Cs2YInI6 (P4/mmm)

This crystal was modelled from Cs2LuInI6 (Fm-3m; itself a constructed crystal) by rearranging the In and Lu atoms into a pattern of space group P4/mmm, then replacing Lu by Y.

Method
We optimised the atoms and lattice with plane-wave r2SCAN in VASP, keeping the symmetry. For comparison we relaxed it with PBEsol (VASP) and the machine-learned potential MACE-MPA-0.

Computing times, on virtual CPUs of a shared Intel Xeon server
Method | k-points | One run
r2SCAN (VASP) | 6×6×3 | not given
r2SCAN (GPAW) | 6×6×3 | 21 min on 8 CPUs
PBEsol (VASP) | 6×6×3 | not given
HSE06 (VASP) | 6×6×4 | not given
MACE-MPA-0 | n/a | under 1 s on 1 CPU
One run is the wall time to compute the 10-atom cell from scratch, at fixed geometry with those k-points, plus any analysis of its bands, orbitals and charges, which differs between methods. HSE06 (VASP) takes its exact exchange from every second k-point along each axis.

A machine-learned potential finds that this structure, once disturbed, distorts and gains at least 21 meV per atom. The formation energy's elemental references include the I2 molecule. The density of states is a broadened average over interpolated bands, and can be 20% or more from the value at the Fermi level itself.

Structure
The crystal is tetragonal (P4/mmm). Its primitive cell in extended XYZ format, in Å:
10
Lattice="6.2733 0 0 0 6.2733 0 0 0 12.7865" pbc="T T T"
In 0 0 6.393
Y 0 0 0
I 3.137 0 6.393
I 3.137 0 0
I 0 3.137 6.393
I 0 3.137 0
I 0 0 2.952
I 0 0 9.835
Cs 3.137 3.137 3.863
Cs 3.137 3.137 8.924

Properties
Property | Method and value
Formation energy (eV/atom) | r2SCAN gives −1.555, PBEsol gives −1.387, MACE-MPA-0 gives −1.377
Volume per atom (Å³) | r2SCAN gives 50.32, PBEsol gives 47.42, MACE-MPA-0 gives 51.66
Bulk modulus (GPa) | MACE-MPA-0 gives 10
Density of states at E_F (states/eV per atom) | r2SCAN gives 0.10, PBEsol gives 0.11

It has no band gap in r2SCAN. It has none in HSE06 either.

Stability
At 0 K, MACE-MPA-0 finds a vibration that is very soft or unstable.